Relaxed crystal structures

Ga2RuO6 (C2/m), relaxed in r2SCAN:
{"group": "C2/m", "cell": {"a": 10.599, "b": 8.905, "c": 5.202, "beta": 118.62}, "sites": [["Ga", "8j", 0.2477, 0.1647, 0.2463], ["Ru", "4i", 0.2714, 0, 0.7696], ["O", "4i", 0.1563, 0, 0.9895], ["O", "4i", 0.3659, 0, 0.5448], ["O", "8j", 0.1415, 0.3346, 0.9777], ["O", "8j", 0.1562, 0.1621, 0.4994]]}

Ga2RuO6 (P42/mnm), relaxed in r2SCAN:
{"group": "P4_2/mnm", "cell": {"a": 4.528, "c": 8.934}, "sites": [["Ru", "2a", 0, 0, 0], ["Ga", "4e", 0, 0, 0.3347], ["O", "4f", 0.2978, 0.2978, 0], ["O", "8j", 0.3052, 0.3052, 0.3378]]}

Ga2RuO6 (P-31m), relaxed in r2SCAN:
{"group": "P-31m", "cell": {"a": 4.915, "c": 4.244}, "sites": [["Ru", "1a", 0, 0, 0], ["Ga", "2d", "1/3", "2/3", 0.5], ["O", "6k", 0.3247, 0, 0.2531]]}

Ga2RuO6 (P321), relaxed in r2SCAN:
{"group": "P321", "cell": {"a": 4.953, "c": 34.909}, "sites": [["Ga", "2c", 0, 0, 0.0406], ["Ga", "2d", "2/3", "1/3", 0.0239], ["Ga", "2d", "2/3", "1/3", 0.1052], ["Ga", "2d", "1/3", "2/3", 0.0883], ["Ga", "2d", "1/3", "2/3", 0.1702], ["Ga", "2c", 0, 0, 0.1518], ["Ga", "2c", 0, 0, 0.2311], ["Ga", "2d", "2/3", "1/3", 0.2209], ["Ru", "2d", "1/3", "2/3", 0.2859], ["Ru", "2d", "2/3", "1/3", 0.3442], ["Ru", "2c", 0, 0, 0.4056], ["Ru", "2d", "1/3", "2/3", 0.4687], ["O", "3e", 0.3039, 0, 0], ["O", "6g", 0.3628, 0.3331, 0.0645], ["O", "6g", 0.6362, 0.667, 0.1288], ["O", "6g", 0.6978, 0.0088, 0.1929], ["O", "6g", 0.6512, 0.6564, 0.2553], ["O", "6g", 0.6285, -0.0059, 0.3178], ["O", "6g", 0.7097, 0.6693, 0.3782], ["O", "6g", 0.2773, 0.3327, 0.4391], ["O", "3f", 0.3924, 0, 0.5]]}

Ga2RuO6 (Pbcn), relaxed in r2SCAN:
{"group": "Pbcn", "cell": {"a": 4.407, "b": 16.469, "c": 4.97}, "sites": [["Ga", "4c", 0, 0.0529, 0.25], ["Ru", "4c", 0, 0.3831, 0.25], ["Ga", "4c", 0, 0.721, 0.25], ["O", "8d", 0.2675, 0.1274, 0.4249], ["O", "8d", 0.2629, 0.4595, 0.4062], ["O", "8d", 0.2701, 0.7972, 0.4202]]}

Ga2RuO6 (Pnnm), relaxed in r2SCAN:
{"group": "Pnnm", "cell": {"a": 5.595, "b": 12.154, "c": 3.181}, "sites": [["Ru", "2a", 0, 0, 0], ["Ga", "4g", 0.7898, 0.2289, 0.5], ["O", "4g", 0.8453, 0.075, 0.5], ["O", "4g", 0.2201, 0.1012, 0], ["O", "4g", 0.1157, 0.2692, 0.5]]}

Ga2RuO6 (P21/c), relaxed in r2SCAN:
{"group": "P2_1/c", "cell": {"a": 14.659, "b": 4.898, "c": 5.265, "beta": 94.7}, "sites": [["Ga", "4e", 0.0721, 0.4954, 0.2085], ["Ga", "4e", 0.1795, -0.0042, 0.2877], ["Ru", "4e", 0.3449, 0.002, 0.6905], ["O", "4e", 0.0501, 0.846, 0.3495], ["O", "4e", 0.1242, 0.3055, 0.5022], ["O", "4e", 0.2059, 0.8516, 0.6436], ["O", "4e", 0.2958, 0.3269, 0.8606], ["O", "4e", 0.3651, 0.8215, 0.9887], ["O", "4e", 0.4479, 0.3534, 0.1529]]}

Ga2RuO6 (P321), relaxed in r2SCAN:
{"group": "P321", "cell": {"a": 8.43, "c": 4.412}, "sites": [["Ru", "1a", 0, 0, 0], ["Ru", "2d", "1/3", "2/3", 0.5001], ["Ga", "3e", 0.3614, 0, 0], ["Ga", "3f", 0.6988, 0, 0.5], ["O", "6g", 0.1241, 0.9053, 0.7649], ["O", "6g", 0.4233, 0.5385, 0.7386], ["O", "6g", 0.228, 0.7783, 0.2627]]}

Ga2RuO6 (Pna21), relaxed in r2SCAN:
{"group": "Pna2_1", "cell": {"a": 9.309, "b": 4.957, "c": 8.822}, "sites": [["Ru", "4a", 0.144, 0.8992, 0.08], ["Ga", "4a", 0.1288, 0.9106, 0.4236], ["Ga", "4a", 0.9452, 0.4057, 0.2536], ["O", "4a", 0.5305, 0.7599, 0.254], ["O", "4a", 0.7472, 0.4493, 0.2574], ["O", "4a", 0.9948, 0.1953, 0.0898], ["O", "4a", 0.9986, 0.223, 0.4273], ["O", "4a", 0.2412, 0.5947, 0.0713], ["O", "4a", 0.2534, 0.592, 0.4514]]}

Ga2RuO6 (P21/c), relaxed in r2SCAN:
{"group": "P2_1/c", "cell": {"a": 30.295, "b": 4.866, "c": 5.287, "beta": 96.14}, "sites": [["Ga", "4e", 0.035, 0.4991, 0.2116], ["Ga", "4e", 0.088, 0.0027, 0.3015], ["Ga", "4e", 0.1577, -0.0052, 0.7263], ["Ga", "4e", 0.2104, 0.4979, 0.8142], ["Ru", "4e", 0.2878, 0.502, 0.2264], ["Ru", "4e", 0.3739, 0.4965, 0.6244], ["O", "4e", 0.0239, 0.8484, 0.3517], ["O", "4e", 0.0616, 0.3043, 0.5063], ["O", "4e", 0.0986, 0.8475, 0.6608], ["O", "4e", 0.1471, 0.3451, 0.8675], ["O", "4e", 0.183, 0.8055, 1.024], ["O", "4e", 0.2238, 0.3455, 0.1675], ["O", "4e", 0.2661, 0.8222, 0.3958], ["O", "4e", 0.3081, 0.3279, 0.5495], ["O", "4e", 0.3465, 0.8347, 0.7964], ["O", "4e", 0.3858, 0.3217, 0.9276], ["O", "4e", 0.4215, 0.8323, 1.0885], ["O", "4e", 0.488, 0.4012, -0.0046]]}

Ga2RuO6 (P21/c), relaxed in r2SCAN:
{"group": "P2_1/n", "cell": {"a": 4.969, "b": 9.33, "c": 8.817, "beta": 88.38}, "sites": [["Ru", "4e", 0.8984, 0.1466, 0.0727], ["Ga", "4e", 0.91, 0.1226, 0.4158], ["Ga", "4e", 0.4066, 0.9436, 0.251], ["O", "4e", 0.7588, 0.5297, 0.2562], ["O", "4e", 0.4519, 0.7462, 0.2502], ["O", "4e", 0.2086, 0.9948, 0.0828], ["O", "4e", 0.2187, 0.9984, 0.4216], ["O", "4e", 0.5998, 0.245, 0.0638], ["O", "4e", 0.6025, 0.2552, 0.4436]]}

Ga2RuO6 (Pmc21), relaxed in r2SCAN:
{"group": "Pmc2_1", "cell": {"a": 8.811, "b": 4.959, "c": 9.335}, "sites": [["Ru", "4c", 0.1788, 0.6497, 0.144], ["Ga", "4c", 0.3368, 0.8357, 0.8715], ["Ga", "2a", 0, 0.145, 0.9496], ["Ga", "2b", 0.5, 0.3314, 0.0616], ["O", "2a", 0, 0.5128, 0.5298], ["O", "2b", 0.5, 0.9903, 0.4705], ["O", "2a", 0, 0.196, 0.7503], ["O", "2b", 0.5, 0.3061, 0.2569], ["O", "4c", 0.167, 0.9401, 0.9942], ["O", "4c", 0.329, 0.5244, 0.0041], ["O", "4c", 0.1833, 0.3451, 0.241], ["O", "4c", 0.3055, 0.1576, 0.7463]]}

Ga2RuO6 (Pbcn), relaxed in HSE06:
{"group": "Pbcn", "cell": {"a": 4.431, "b": 16.35, "c": 4.961}, "sites": [["Ga", "4c", 0, 0.054, 0.25], ["Ru", "4c", 0, 0.3839, 0.25], ["Ga", "4c", 0, 0.7212, 0.25], ["O", "8d", 0.2697, 0.1267, 0.4268], ["O", "8d", 0.2627, 0.4586, 0.4034], ["O", "8d", 0.2764, 0.7974, 0.4176]]}

Ga2RuO6 (Pna21), relaxed in HSE06:
{"group": "Pna2_1", "cell": {"a": 9.328, "b": 4.986, "c": 8.838}, "sites": [["Ru", "4a", 0.1439, 0.8994, 0.08], ["Ga", "4a", 0.1256, 0.9111, 0.4215], ["Ga", "4a", 0.9439, 0.4044, 0.2533], ["O", "4a", 0.5322, 0.7651, 0.253], ["O", "4a", 0.7465, 0.4546, 0.258], ["O", "4a", 0.9916, 0.1874, 0.092], ["O", "4a", 0.9965, 0.2202, 0.4262], ["O", "4a", 0.2389, 0.6022, 0.0686], ["O", "4a", 0.2567, 0.5984, 0.4581]]}

Ga2RuO6 (Pbcn), relaxed in r2SCAN:
{"group": "Pbcn", "cell": {"a": 13.326, "b": 5.525, "c": 5.008}, "sites": [["Ru", "4c", 0, 0.1602, 0.25], ["Ga", "8d", 0.1803, 0.3335, 0.7531], ["O", "8d", 0.0863, 0.3665, 0.4032], ["O", "8d", 0.4248, 0.3801, 0.4166], ["O", "8d", 0.7575, 0.3984, 0.4201]]}

Ga2RuO6 (P21/c), relaxed in r2SCAN:
{"group": "P2_1/c", "cell": {"a": 30.558, "b": 4.937, "c": 5.289, "beta": 94.05}, "sites": [["Ga", "4e", 0.0345, 0.0001, 0.3223], ["Ga", "4e", 0.0858, 0.0011, 0.7889], ["Ga", "4e", 0.1548, 0.5034, 0.9324], ["Ga", "4e", 0.2055, 0.0036, 0.8998], ["Ru", "4e", 0.2843, -0.002, 0.5632], ["Ru", "4e", 0.4323, 0.11, 0.7228], ["O", "4e", 0.0235, 0.6515, 0.1733], ["O", "4e", 0.0602, 0.1963, 0.0559], ["O", "4e", 0.0965, 0.6519, 0.9382], ["O", "4e", 0.144, 0.1539, 0.7833], ["O", "4e", 0.1794, 0.6945, 0.6614], ["O", "4e", 0.2181, 0.149, 0.5544], ["O", "4e", 0.2612, 0.6736, 0.3739], ["O", "4e", 0.2938, 0.1779, 0.2758], ["O", "4e", 0.3338, 0.6423, 0.1474], ["O", "4e", 0.3939, 0.2495, 0.9573], ["O", "4e", 0.4326, 0.7233, 0.2229], ["O", "4e", 0.4706, 0.2501, 0.4884]]}
